Relaxed structures: P-3m1 La2O3(0001) on R-3m MgAl2Se4(0001)

1 cell of La2O3(0001) on 1 of MgAl2Se4(0001), with [2-1-10] along [1-210]; the film is strained by −1.3% and −1.3% in the plane and +1.8% along its normal. The learned potential PET-MAD placed the film on the substrate, for up to three pairs of terminations. DFT then relaxed up to 6 Å on each side of the interface, with the rest of the substrate held and the rest of the film rigid, and the same atoms of each slab alone.

The interface (4 Al, 6 La, 2 Mg, 9 O and 8 Se atoms), relaxed in r2SCAN+rVV10:
29
Lattice="3.8742 0 0 -1.9371 3.3551 0 0 0 56" pbc="T T F"
Se 1.94 1.104 7.036
Al 0.003 2.222 8.096
Se 0.001 2.236 10.38
Mg 1.937 1.118 11.814
Se 0 0 13.246
Al 0 0 15.531
Se 1.937 1.118 16.583
Se 0 0 19.901
Al 1.937 1.118 20.953
Se 1.937 1.118 23.238
Mg 0 0 24.671
Se 0 2.235 26.109
Al -0.001 2.228 28.396
Se 1.936 3.347 29.423
O -0.002 2.214 32.194
La 1.937 3.332 32.846
O 1.933 1.095 34.377
La -0.005 2.212 35.891
O 1.932 3.331 36.573
O -0.005 2.212 38.356
La 1.932 3.33 39.035
O 1.933 1.093 40.56
La -0.005 2.212 42.085
O 1.932 3.33 42.763
O -0.003 2.212 44.531
La 1.93 3.328 45.223
O 1.936 1.1 46.743
La -0.007 2.208 48.297
O 1.932 3.328 48.956

The strained slab of P-3m1 La2O3(0001) alone (6 La and 9 O atoms), relaxed in r2SCAN+rVV10:
15
Lattice="3.8742 0 0 -1.9371 3.3551 0 0 0 30.24" pbc="T T F"
O -0.005 2.207 6.753
La 1.931 3.326 7.397
O 1.932 1.088 8.932
La -0.006 2.206 10.449
O 1.931 3.325 11.132
O -0.006 2.206 12.918
La 1.931 3.324 13.597
O 1.931 1.088 15.122
La -0.006 2.206 16.646
O 1.931 3.324 17.325
O -0.004 2.207 19.092
La 1.929 3.323 19.785
O 1.935 1.094 21.304
La -0.008 2.202 22.858
O 1.931 3.322 23.518
